Relaxed surfaces of Ti3Sb4Co2Cu2 (R3m)

Miller indices refer to the conventional cell with roughly a = 4.2 Å, c = 40.7 Å. A slab's termination, or an adsorbate's site, needn't be the most stable one. Unless it was free, the lattice is the bulk crystal's, which may come from another functional.

A (0001) slab (2 Co, 2 Cu, 4 Sb and 3 Ti atoms), relaxed in r2SCAN with the first 5 atoms held:
11
Lattice="4.1593 0 0 -2.0796 3.602 0 0 0 25.8745" pbc="T T F"
Sb 0 2.401 10.939
Co 2.08 1.201 11.71
Ti 0 0 12.608
Sb 2.08 1.201 14.278
Co 0 0 15.044
Sb 0 0 7.321
Cu 0 2.401 8.333
Ti 2.08 1.201 9.232
Ti 0 2.401 15.937
Sb 0 0 17.652
Cu 0 2.401 18.389
